Computed properties of Ta3Nb5Au2 (Amm2)

This crystal was modelled from Ta4Au (Fmmm; itself a constructed crystal) by replacing 62.5% of the Ta by Nb in an ordered pattern.

How was it computed?
The geometry is from r2SCAN (500 eV cutoff) under symmetry constraints. Values from the hybrid HSE06 and PBEsol follow a separate relaxation.

Computing times, on virtual CPUs of a shared AMD EPYC server
Method | k-points | One run
r2SCAN | 9×7×7 | 3.9 min on 1 CPU
PBEsol | 9×7×7 | 2.4 min on 1 CPU
r2SCAN+SOC | 9×7×7 | 3.9 min on 4 CPUs
HSE06 | 9×7×7 | 1.7 min on 16 CPUs
One run is the wall time to compute the 10-atom cell from scratch, at fixed geometry with those k-points, plus any analysis of its bands, orbitals and charges, which differs between methods.

HSE06 tends to make a metal's bands too wide and its moments too large, so a GGA is often nearer to measurement. The density of states is a broadened average over interpolated bands, and can be 20% or more from the value at the Fermi level itself.

Where are the atoms?
{"space_group": "Amm2 (No. 38)", "abc_angstrom": [3.473, 4.433, 23.129], "angles": [90, 90, 90], "sites": [["Nb", "2b", 0.5, 0, 0.6985], ["Ta", "2a", 0, 0, 0.1986], ["Ta", "2a", 0, 0, 0.8007], ["Nb", "2b", 0.5, 0, 0.3013], ["Nb", "2b", 0.5, 0, 0.901], ["Nb", "2a", 0, 0, 0.4007], ["Ta", "2a", 0, 0, 0.5997], ["Nb", "2b", 0.5, 0, 0.0987], ["Au", "2a", 0, 0, 0.9996], ["Au", "2b", 0.5, 0, 0.5011]]}

What is known of its stability?
At 0 K, r2SCAN finds no imaginary vibration at the zone centre. Its r2SCAN energy of mixing from Ta4Au and Nb4Au in the Fmmm structure is −3 meV/atom.

What does the calculation predict?
Property | Method and value
Formation energy (eV/atom) | r2SCAN gives −0.072, HSE06 gives −0.072, PBEsol gives −0.074
Volume per atom (Å³) | r2SCAN gives 17.80, HSE06 gives 17.72, PBEsol gives 17.37
Bulk modulus (GPa) | PBEsol gives 193
Density of states within 0.4 eV of E_F (states/eV per atom) | r2SCAN gives 0.93, HSE06 gives 0.77, PBEsol gives 0.94

It has no band gap in r2SCAN, and the states at the Fermi level are mainly Nb d and Ta d. It has none in HSE06 either.